Relaxed structures from a DFT study of As on Si's site at the Lomer edge dislocation in Si (Fd-3m)

They can include metastable forms and reference structures, such as a clean host or a free molecule. Learned potentials proposed many of the starting structures, and made any amorphous part.

The defect in the dipole's cell (AsSi559, net moment 1 μB), relaxed in r2SCAN:
560
Lattice="19.118 -19.3038 -1.9265 19.1181 19.3038 1.9234 0 0 15.3992" pbc="T T T"
Si 19.206 -17.247 0
Si 21.222 -15.865 -0.001
Si 17.399 -15.837 0.002
Si 15.893 -11.684 -0.001
Si 19.629 -11.74 -0.001
Si 23.47 -11.731 -0.002
Si 12.127 -11.561 -0.001
Si 25.449 -10.367 -0.001
Si 10.195 -10.296 -0.001
Si 14.049 -10.297 -0.001
Si 17.781 -10.322 -0.001
Si 21.55 -10.346 -0.002
Si 8.276 -6.476 0
Si 12.114 -6.475 -0.001
Si 15.823 -6.313 0
Si 19.523 -6.197 -0.001
Si 23.386 -6.169 0
Si 27.342 -6.03 -0.012
Si 31.297 -6.041 -0.005
Si 10.195 -5.24 0
Si 6.495 -5.025 0
Si 13.896 -5.025 -0.001
Si 17.572 -4.817 -0.001
Si 21.384 -4.806 -0.002
Si 25.271 -4.737 -0.003
Si 33.362 -4.741 0
Si 29.329 -4.608 0.015
Si 9.005 -1.245 0
Si 11.385 -1.246 0
Si 5.418 -0.765 0.001
Si 14.97 -0.764 0
Si 1.553 -0.708 0.001
Si 18.836 -0.707 0
Si 22.703 -0.664 0.002
Si 35.923 -0.665 0
Si 26.608 -0.52 0.01
Si 32.002 -0.532 0.007
Si 18.856 -18.592 1.924
Si 17.584 -14.483 1.926
Si 21.398 -14.494 1.924
Si 19.535 -13.105 1.925
Si 23.398 -13.133 1.923
Si 15.825 -12.997 1.923
Si 10.195 -9.016 1.925
Si 14.049 -9.013 1.924
Si 17.78 -8.987 1.924
Si 21.548 -8.956 1.924
Si 25.449 -8.929 1.922
Si 29.314 -8.918 1.92
Si 8.265 -7.75 1.925
Si 12.126 -7.75 1.924
Si 15.891 -7.626 1.924
Si 19.623 -7.564 1.924
Si 23.464 -7.569 1.924
Si 27.376 -7.473 1.92
Si 10.195 -3.994 1.924
Si 6.586 -3.724 1.925
Si 13.804 -3.724 1.924
Si 17.384 -3.46 1.924
Si 21.207 -3.436 1.924
Si 25.153 -3.34 1.922
Si 33.476 -3.341 1.923
Si 29.315 -3.099 1.909
Si 8.507 -2.478 1.924
Si 11.883 -2.479 1.925
Si 4.992 -2.099 1.925
Si 15.398 -2.098 1.924
Si 19.191 -2.052 1.924
Si 23.046 -2.018 1.924
Si 35.581 -2.019 1.923
Si 27.044 -1.889 1.914
Si 31.581 -1.894 1.918
Si 7.942 1.897 1.925
Si 12.447 1.897 1.925
Si 3.944 2.023 1.926
Si 16.445 2.024 1.925
Si 20.302 2.057 1.925
Si 24.083 2.112 1.934
Si 34.535 2.106 1.928
Si 27.623 2.469 1.916
Si 31.001 2.465 1.916
Si 10.194 3.113 1.925
Si 6.048 3.345 1.925
Si 14.341 3.345 1.925
Si 18.286 3.439 1.925
Si 22.104 3.472 1.93
Si 25.7 3.716 1.922
Si 32.923 3.715 1.921
Si 29.313 3.983 1.919
Si 8.258 7.487 1.925
Si 12.132 7.486 1.925
Si 16.04 7.57 1.925
Si 19.88 7.564 1.924
Si 23.615 7.62 1.923
Si 27.382 7.742 1.923
Si 10.196 8.931 1.925
Si 14.061 8.935 1.926
Si 17.958 8.957 1.925
Si 21.727 8.982 1.924
Si 25.459 9.006 1.923
Si 23.687 12.99 1.924
Si 16.127 13.132 1.927
Si 19.987 13.105 1.925
Si 18.127 14.496 1.925
Si 21.938 14.486 1.924
Si 19.204 -17.248 3.848
Si 21.22 -15.865 3.848
Si 17.394 -15.842 3.848
Si 15.892 -11.685 3.849
Si 19.63 -11.739 3.849
Si 23.471 -11.729 3.848
Si 12.126 -11.563 3.849
Si 25.451 -10.364 3.847
Si 10.195 -10.297 3.849
Si 14.048 -10.298 3.849
Si 17.781 -10.323 3.849
Si 21.551 -10.345 3.849
Si 8.275 -6.475 3.85
Si 12.115 -6.475 3.849
Si 15.824 -6.312 3.849
Si 19.527 -6.196 3.848
Si 23.393 -6.165 3.848
Si 27.349 -6.028 3.846
Si 31.278 -6.029 3.846
Si 10.195 -5.24 3.849
Si 6.493 -5.025 3.85
Si 13.897 -5.025 3.849
Si 17.575 -4.817 3.848
Si 21.39 -4.807 3.848
Si 25.284 -4.737 3.847
Si 33.344 -4.739 3.848
Si 29.314 -4.566 3.841
Si 9.004 -1.245 3.849
Si 11.386 -1.245 3.85
Si 14.974 -0.765 3.849
Si 18.844 -0.709 3.849
Si 22.716 -0.666 3.849
Si 35.911 -0.666 3.848
Si 26.659 -0.544 3.846
Si 31.967 -0.544 3.846
Si 7.549 0.546 3.85
Si 12.84 0.546 3.849
Si 16.781 0.67 3.849
Si 20.653 0.712 3.848
Si 24.523 0.768 3.849
Si 34.103 0.767 3.847
Si 28.121 1.241 3.845
Si 30.504 1.239 3.846
Si 10.195 4.575 3.85
Si 6.173 4.744 3.85
Si 14.217 4.743 3.85
Si 18.11 4.809 3.85
Si 25.61 5.018 3.847
Si 33.016 5.017 3.846
Si 29.314 5.229 3.846
Si 8.234 6.04 3.85
Si 12.156 6.039 3.85
Si 23.682 6.307 3.848
Si 27.394 6.466 3.847
Si 31.233 6.467 3.847
Si 21.729 10.317 3.849
Si 25.461 10.29 3.849
Si 19.886 11.739 3.85
Si 23.618 11.678 3.849
Si 22.125 15.842 3.849
Si 18.302 15.867 3.85
Si 20.317 17.251 3.849
Si 5.415 -0.765 3.85
Si 1.546 -0.709 3.85
Si 3.609 0.669 3.85
Si 21.921 4.823 3.853
Si 16.11 6.169 3.85
Si 19.972 6.2 3.852
Si 17.961 10.347 3.85
Si 14.065 10.369 3.851
Si 16.046 11.733 3.851
Si 12.14 11.822 3.851
Si 18.856 -18.592 5.773
Si 17.584 -14.484 5.771
Si 21.399 -14.494 5.772
Si 19.534 -13.106 5.772
Si 23.399 -13.132 5.772
Si 15.825 -12.998 5.774
Si 10.195 -9.016 5.774
Si 14.049 -9.013 5.773
Si 17.781 -8.987 5.773
Si 21.55 -8.954 5.773
Si 25.45 -8.928 5.773
Si 29.314 -8.92 5.773
Si 8.264 -7.75 5.774
Si 12.126 -7.75 5.774
Si 15.892 -7.625 5.774
Si 19.624 -7.563 5.773
Si 23.467 -7.567 5.773
Si 27.377 -7.476 5.773
Si 10.195 -3.994 5.774
Si 6.586 -3.724 5.774
Si 13.805 -3.723 5.774
Si 17.386 -3.46 5.773
Si 21.211 -3.436 5.773
Si 25.158 -3.34 5.773
Si 33.469 -3.341 5.773
Si 29.314 -3.103 5.773
Si 8.507 -2.478 5.774
Si 11.883 -2.479 5.774
Si 4.991 -2.099 5.775
Si 15.399 -2.098 5.773
Si 19.194 -2.052 5.773
Si 23.051 -2.02 5.773
Si 35.576 -2.02 5.772
Si 27.052 -1.891 5.772
Si 31.574 -1.894 5.772
Si 7.942 1.897 5.774
Si 12.448 1.896 5.774
Si 3.942 2.023 5.775
Si 16.448 2.023 5.774
Si 20.306 2.055 5.773
Si 24.101 2.099 5.773
Si 34.525 2.099 5.772
Si 27.623 2.473 5.772
Si 31.003 2.471 5.773
Si 10.195 3.113 5.774
Si 6.047 3.345 5.774
Si 14.342 3.345 5.774
Si 18.289 3.437 5.774
Si 22.114 3.462 5.773
Si 25.702 3.718 5.773
Si 32.924 3.718 5.772
Si 29.313 3.986 5.772
Si 8.259 7.489 5.774
Si 12.131 7.489 5.774
Si 16.039 7.571 5.776
Si 19.877 7.567 5.774
Si 23.616 7.619 5.773
Si 27.383 7.74 5.773
Si 10.195 8.934 5.773
Si 14.06 8.936 5.776
Si 17.956 8.959 5.775
Si 21.727 8.981 5.774
Si 25.46 9.005 5.773
Si 23.685 12.991 5.773
Si 16.117 13.137 5.775
Si 19.982 13.107 5.774
Si 18.119 14.497 5.774
Si 21.933 14.486 5.774
Si 19.206 -17.247 7.697
Si 21.222 -15.865 7.697
Si 17.399 -15.837 7.695
Si 15.893 -11.684 7.698
Si 19.629 -11.74 7.697
Si 23.471 -11.73 7.698
Si 12.127 -11.561 7.699
Si 25.451 -10.364 7.698
Si 10.195 -10.296 7.699
Si 14.049 -10.297 7.698
Si 17.781 -10.323 7.698
Si 21.551 -10.346 7.697
Si 8.275 -6.475 7.699
Si 12.115 -6.475 7.699
Si 15.824 -6.312 7.698
Si 19.527 -6.196 7.698
Si 23.393 -6.165 7.698
Si 27.349 -6.028 7.7
Si 31.278 -6.029 7.7
Si 10.195 -5.24 7.699
Si 6.493 -5.025 7.699
Si 13.897 -5.025 7.698
Si 17.575 -4.817 7.698
Si 21.39 -4.807 7.698
Si 25.284 -4.737 7.698
Si 33.344 -4.738 7.698
Si 29.313 -4.566 7.706
Si 9.004 -1.245 7.699
Si 11.386 -1.245 7.699
Si 5.415 -0.765 7.699
Si 14.974 -0.765 7.698
Si 1.546 -0.709 7.699
Si 18.844 -0.709 7.698
Si 22.716 -0.666 7.698
Si 35.911 -0.666 7.696
Si 26.658 -0.543 7.699
Si 31.967 -0.544 7.697
Si 7.549 0.546 7.699
Si 12.84 0.546 7.699
Si 3.609 0.669 7.699
Si 16.781 0.67 7.698
Si 20.653 0.712 7.698
Si 24.523 0.768 7.698
Si 34.103 0.767 7.696
Si 28.121 1.24 7.699
Si 30.504 1.24 7.699
Si 10.195 4.576 7.699
Si 6.173 4.744 7.699
Si 14.216 4.744 7.699
Si 18.111 4.808 7.698
Si 21.921 4.823 7.693
Si 25.61 5.018 7.699
Si 33.016 5.017 7.699
Si 29.314 5.229 7.699
Si 8.234 6.041 7.699
Si 12.155 6.04 7.699
Si 16.111 6.167 7.699
Si 19.972 6.2 7.696
Si 23.683 6.306 7.698
Si 27.394 6.466 7.698
Si 31.233 6.466 7.698
Si 17.958 10.349 7.7
Si 21.727 10.318 7.698
Si 25.46 10.29 7.698
Si 14.06 10.374 7.699
Si 16.041 11.736 7.7
Si 19.883 11.74 7.699
Si 23.617 11.678 7.698
Si 12.133 11.827 7.699
Si 22.122 15.842 7.698
Si 18.298 15.868 7.699
Si 20.315 17.251 7.698
Si 18.863 -18.59 9.622
Si 17.583 -14.485 9.622
Si 21.398 -14.495 9.622
Si 19.534 -13.106 9.623
Si 23.398 -13.133 9.622
Si 15.826 -12.997 9.623
Si 10.195 -9.016 9.624
Si 14.049 -9.013 9.623
Si 17.78 -8.987 9.623
Si 21.548 -8.956 9.621
Si 25.449 -8.929 9.624
Si 29.314 -8.918 9.625
Si 8.264 -7.75 9.624
Si 12.126 -7.75 9.623
Si 15.891 -7.626 9.623
Si 19.623 -7.564 9.622
Si 23.464 -7.569 9.621
Si 27.375 -7.473 9.625
Si 10.195 -3.994 9.624
Si 6.586 -3.724 9.624
Si 13.804 -3.724 9.623
Si 17.384 -3.46 9.623
Si 21.207 -3.436 9.622
Si 25.153 -3.34 9.623
Si 33.476 -3.341 9.622
Si 29.314 -3.098 9.637
Si 8.507 -2.478 9.623
Si 11.883 -2.479 9.624
Si 4.992 -2.099 9.624
Si 15.398 -2.098 9.623
Si 19.191 -2.052 9.623
Si 23.046 -2.018 9.623
Si 35.581 -2.019 9.621
Si 27.044 -1.889 9.63
Si 31.581 -1.893 9.626
Si 7.942 1.897 9.623
Si 12.447 1.897 9.623
Si 3.944 2.023 9.624
Si 16.445 2.024 9.622
Si 20.302 2.056 9.622
Si 24.083 2.112 9.612
Si 34.535 2.106 9.616
Si 27.623 2.469 9.628
Si 31.001 2.465 9.629
Si 10.194 3.113 9.623
Si 6.048 3.346 9.623
Si 14.34 3.345 9.623
Si 18.287 3.438 9.623
Si 22.104 3.472 9.617
Si 25.7 3.715 9.623
Si 32.923 3.715 9.624
Si 29.313 3.983 9.626
Si 8.259 7.489 9.624
Si 12.131 7.488 9.624
Si 16.039 7.57 9.623
Si 19.88 7.563 9.622
Si 23.615 7.62 9.622
Si 27.383 7.742 9.622
Si 10.195 8.934 9.625
Si 14.06 8.936 9.622
Si 17.958 8.956 9.623
Si 21.727 8.982 9.622
Si 25.459 9.006 9.622
Si 23.685 12.991 9.622
Si 16.117 13.137 9.624
Si 19.982 13.107 9.623
Si 18.119 14.497 9.623
Si 21.933 14.486 9.623
Si 19.206 -17.248 11.548
Si 21.221 -15.865 11.548
Si 17.397 -15.84 11.548
Si 15.893 -11.684 11.548
Si 19.629 -11.74 11.548
Si 23.469 -11.731 11.547
Si 12.127 -11.561 11.548
Si 25.449 -10.367 11.547
Si 10.195 -10.296 11.549
Si 14.049 -10.297 11.548
Si 17.782 -10.322 11.548
Si 21.55 -10.346 11.547
Si 8.276 -6.476 11.549
Si 12.115 -6.475 11.548
Si 15.823 -6.313 11.548
Si 19.523 -6.197 11.547
Si 23.386 -6.17 11.545
Si 10.195 -5.24 11.548
Si 6.495 -5.025 11.549
Si 13.896 -5.025 11.548
Si 17.572 -4.816 11.548
Si 21.384 -4.806 11.547
Si 25.27 -4.737 11.549
Si 33.362 -4.741 11.546
Si 29.329 -4.605 11.533
Si 9.005 -1.245 11.548
Si 11.385 -1.246 11.549
Si 5.418 -0.765 11.549
Si 14.971 -0.764 11.547
Si 1.553 -0.708 11.548
Si 18.836 -0.707 11.546
Si 22.703 -0.664 11.545
Si 35.923 -0.665 11.543
Si 26.608 -0.519 11.534
Si 32.001 -0.531 11.537
Si 7.55 0.546 11.549
Si 12.838 0.546 11.548
Si 3.613 0.67 11.549
Si 16.776 0.671 11.547
Si 20.646 0.713 11.547
Si 24.497 0.786 11.533
Si 34.122 0.777 11.539
Si 10.195 4.575 11.549
Si 6.173 4.743 11.549
Si 14.217 4.742 11.549
Si 18.11 4.809 11.548
Si 21.924 4.82 11.547
Si 25.608 5.019 11.547
Si 33.017 5.018 11.547
Si 29.314 5.233 11.548
Si 8.234 6.04 11.549
Si 12.156 6.039 11.549
Si 16.11 6.169 11.548
Si 19.974 6.198 11.548
Si 23.681 6.308 11.547
Si 27.393 6.467 11.547
Si 31.234 6.468 11.547
Si 17.962 10.345 11.547
Si 21.729 10.317 11.547
Si 25.46 10.29 11.547
Si 14.065 10.369 11.548
Si 16.046 11.732 11.546
Si 19.886 11.739 11.547
Si 23.618 11.678 11.547
Si 12.139 11.822 11.548
Si 22.125 15.842 11.548
Si 18.302 15.867 11.548
Si 20.317 17.251 11.548
Si 27.342 -6.029 11.558
Si 31.296 -6.04 11.551
Si 28.116 1.231 11.554
Si 30.503 1.228 11.555
Si 18.863 -18.591 13.474
Si 17.583 -14.485 13.473
Si 21.398 -14.495 13.473
Si 19.534 -13.107 13.473
Si 23.398 -13.134 13.472
Si 15.826 -12.997 13.473
Si 10.195 -9.016 13.474
Si 14.049 -9.013 13.473
Si 17.781 -8.986 13.473
Si 21.548 -8.956 13.472
Si 25.445 -8.933 13.472
Si 29.315 -8.924 13.472
Si 8.264 -7.75 13.474
Si 12.126 -7.75 13.473
Si 15.891 -7.625 13.473
Si 19.623 -7.563 13.473
Si 23.464 -7.569 13.472
Si 27.373 -7.485 13.472
Si 10.195 -3.995 13.474
Si 6.591 -3.725 13.474
Si 13.799 -3.725 13.473
Si 17.369 -3.461 13.473
Si 21.172 -3.438 13.472
Si 25.058 -3.35 13.472
Si 33.568 -3.356 13.472
As 29.345 -3.068 13.474
Si 8.509 -2.478 13.473
Si 11.88 -2.479 13.474
Si 5 -2.098 13.474
Si 15.389 -2.098 13.473
Si 19.169 -2.05 13.473
Si 22.997 -2.021 13.473
Si 35.631 -2.02 13.472
Si 31.761 -1.869 13.472
Si 26.841 -1.835 13.471
Si 7.942 1.897 13.474
Si 12.447 1.897 13.474
Si 3.944 2.023 13.474
Si 16.446 2.023 13.473
Si 20.302 2.056 13.473
Si 24.093 2.104 13.473
Si 34.53 2.103 13.471
Si 27.622 2.474 13.472
Si 31.001 2.47 13.473
Si 10.194 3.113 13.474
Si 6.048 3.345 13.474
Si 14.341 3.344 13.474
Si 18.286 3.439 13.473
Si 22.11 3.465 13.473
Si 25.699 3.719 13.472
Si 32.923 3.717 13.472
Si 29.313 3.987 13.472
Si 8.259 7.487 13.474
Si 12.132 7.486 13.474
Si 16.04 7.57 13.473
Si 19.88 7.564 13.473
Si 23.615 7.62 13.473
Si 27.382 7.742 13.472
Si 10.196 8.931 13.473
Si 14.061 8.934 13.473
Si 17.958 8.957 13.473
Si 21.727 8.982 13.473
Si 25.459 9.006 13.473
Si 23.687 12.99 13.472
Si 16.127 13.131 13.471
Si 19.987 13.105 13.472
Si 18.127 14.496 13.473
Si 21.938 14.486 13.473
Si 7.55 0.546 15.399
Si 12.838 0.546 15.399
Si 3.613 0.67 15.4
Si 16.776 0.671 15.399
Si 20.645 0.714 15.398
Si 24.497 0.785 15.412
Si 34.122 0.777 15.404
Si 28.116 1.23 15.39
Si 30.503 1.227 15.39
Si 10.195 4.575 15.399
Si 6.172 4.743 15.399
Si 14.217 4.742 15.399
Si 18.11 4.809 15.399
Si 21.924 4.82 15.399
Si 25.608 5.019 15.398
Si 33.017 5.018 15.397
Si 29.314 5.233 15.397
Si 8.234 6.039 15.399
Si 12.156 6.038 15.399
Si 16.11 6.169 15.399
Si 19.974 6.198 15.398
Si 23.681 6.308 15.398
Si 27.393 6.467 15.397
Si 31.234 6.468 15.397
Si 17.962 10.346 15.399
Si 21.728 10.318 15.398
Si 25.46 10.29 15.398
Si 14.066 10.367 15.399
Si 16.045 11.734 15.399
Si 19.885 11.74 15.398
Si 23.618 11.678 15.398
Si 12.14 11.816 15.399
Si 22.138 15.841 15.398
Si 18.337 15.863 15.399
Si 20.338 17.252 15.398
